Relaxed structures: Fm-3m Na2Te(110) on Fd-3m Ge(110)

2 cells of Na2Te(110) on 3 of Ge(110), with [001] along [1-1-2]; the film is strained by −4.1% and −4.1% in the plane and +2.9% along its normal. The learned potential PET-MAD placed the film on the substrate, for up to three pairs of terminations. DFT then relaxed up to 6 Å on each side of the interface, with the rest of the substrate held and the rest of the film rigid, and the same atoms of each slab alone.

The interface (66 Ge, 6 H, 32 Na and 16 Te atoms), relaxed in r2SCAN+rVV10:
120
Lattice="4.0008 5.658 0 -8.0016 5.658 0 0 0 56" pbc="T T F"
H 0.011 1.942 6.987
H -6 5.136 6.983
H -1.999 5.136 6.983
H 2.002 5.136 6.983
H -3.99 7.6 6.987
H 0.011 7.6 6.987
Ge -3.997 2.852 8.228
Ge 0.004 2.852 8.228
Ge -1.997 4.229 8.228
Ge 2.004 4.229 8.228
Ge -3.997 8.509 8.228
Ge -1.997 9.887 8.228
Ge 0.004 1.418 10.199
Ge -5.998 5.659 10.2
Ge -1.997 5.659 10.2
Ge 2.004 5.659 10.2
Ge -3.997 7.076 10.199
Ge 0.004 7.076 10.199
Ge -3.999 2.829 12.202
Ge 0.002 2.829 12.202
Ge -5.999 4.246 12.202
Ge -1.998 4.246 12.202
Ge 2.003 4.246 12.202
Ge -3.999 8.487 12.202
Ge 0 1.415 14.203
Ge -6.001 5.658 14.203
Ge -2 5.658 14.203
Ge 2 5.658 14.203
Ge -4.001 7.072 14.203
Ge 0 7.072 14.203
Ge -4.001 2.829 16.203
Ge 0 2.829 16.203
Ge -6.001 4.244 16.203
Ge -2 4.244 16.203
Ge 2 4.244 16.203
Ge -4.001 8.487 16.203
Ge 0 1.415 18.203
Ge -6.001 5.658 18.203
Ge -2 5.658 18.203
Ge 2 5.658 18.203
Ge -4.001 7.072 18.203
Ge 0 7.072 18.203
Ge -4.001 2.829 20.204
Ge 0 2.829 20.204
Ge -6.001 4.244 20.204
Ge -2 4.244 20.204
Ge 2 4.244 20.204
Ge -4.001 8.487 20.204
Ge 0 1.415 22.204
Ge -6.001 5.658 22.204
Ge -2 5.658 22.204
Ge 2 5.658 22.204
Ge -4.001 7.072 22.204
Ge 0 7.072 22.204
Ge -3.995 2.848 24.209
Ge 0.016 2.824 24.212
Ge -1.978 4.252 24.206
Ge 2.003 4.262 24.205
Ge -4.036 8.465 24.195
Ge -2.032 9.878 24.215
Ge -4.021 7.003 26.134
Ge -2.002 5.636 26.211
Ge 2.055 5.781 26.18
Ge -0.015 7.083 26.212
Ge 0.068 1.493 26.265
Ge -6.021 5.603 26.252
Ge 2.01 3.834 27.57
Ge -3.805 2.983 28.139
Ge -2.17 9.599 28.152
Ge -0.081 2.948 28.29
Ge -4.153 8.08 28.337
Ge -1.929 4.611 28.413
Na -2.186 7.263 30.422
Na 2.035 4.337 30.502
Te 0.809 7.261 30.49
Na -3.832 4.668 30.705
Te -2.788 10.437 30.711
Na -0.141 1.746 30.817
Na -2.056 3.195 33.245
Na -3.9 8.939 33.236
Te 1.019 3.258 33.275
Te -2.964 6.073 33.313
Na 0.005 6.102 33.253
Na -5.934 6.088 33.352
Na 0.047 1.865 35.903
Na 1.992 4.619 35.901
Na -3.954 4.694 35.903
Na -2.009 7.448 35.901
Te 1.02 7.486 35.902
Te -2.981 10.315 35.902
Na -2.009 3.205 38.528
Te 1.02 3.243 38.529
Na -6.01 6.034 38.528
Te -2.981 6.072 38.529
Na 0.047 6.109 38.529
Na -3.954 8.938 38.529
Na 0.047 1.865 41.156
Na 1.992 4.619 41.155
Na -3.954 4.694 41.156
Na -2.009 7.448 41.155
Te 1.02 7.486 41.155
Te -2.981 10.315 41.155
Na -2.009 3.205 43.781
Te 1.02 3.243 43.782
Na -6.01 6.034 43.781
Te -2.981 6.072 43.782
Na 0.047 6.109 43.783
Na -3.954 8.938 43.783
Na 0.064 1.89 46.403
Na 1.972 4.595 46.404
Na -3.937 4.719 46.403
Na -2.029 7.424 46.404
Te 1.018 7.49 46.449
Te -2.983 10.319 46.449
Na -1.933 3.309 48.931
Na -0.031 5.995 48.926
Na -5.933 6.138 48.931
Na -4.032 8.824 48.926
Te 1.019 3.237 49.025
Te -2.982 6.066 49.025

The strained slab of Fm-3m Na2Te(110) alone (32 Na and 16 Te atoms), relaxed in r2SCAN+rVV10:
48
Lattice="4.0008 5.658 0 -8.0016 5.658 0 0 0 32" pbc="T T F"
Te 0.999 7.503 6.819
Te -3.002 10.332 6.819
Na -0.053 1.773 6.915
Na -4.054 4.602 6.915
Na 2.045 4.742 6.908
Na -1.956 7.571 6.908
Na -2.047 3.202 9.436
Te 0.998 3.265 9.397
Na -6.048 6.031 9.436
Te -3.003 6.094 9.397
Na 0.042 6.15 9.434
Na -3.959 8.979 9.434
Na 0.025 1.885 12.059
Na 1.97 4.639 12.058
Na -3.976 4.714 12.059
Na -2.031 7.468 12.058
Te 0.998 7.506 12.058
Te -3.003 10.335 12.058
Na -2.031 3.225 14.684
Te 0.998 3.263 14.685
Na -6.032 6.054 14.684
Te -3.003 6.092 14.685
Na 0.025 6.128 14.686
Na -3.976 8.957 14.686
Na 0.025 1.885 17.313
Na 1.97 4.639 17.311
Na -3.976 4.714 17.313
Na -2.031 7.468 17.311
Te 0.998 7.506 17.312
Te -3.003 10.335 17.312
Na -2.031 3.225 19.938
Te 0.998 3.263 19.939
Na -6.032 6.054 19.938
Te -3.003 6.092 19.939
Na 0.025 6.128 19.939
Na -3.976 8.957 19.939
Na 0.042 1.91 22.56
Na 1.95 4.615 22.561
Na -3.959 4.739 22.56
Na -2.051 7.444 22.561
Te 0.996 7.51 22.606
Te -3.005 10.339 22.606
Na -1.955 3.329 25.087
Na -0.054 6.015 25.082
Na -5.955 6.158 25.087
Na -4.054 8.844 25.082
Te 0.997 3.257 25.181
Te -3.004 6.086 25.181
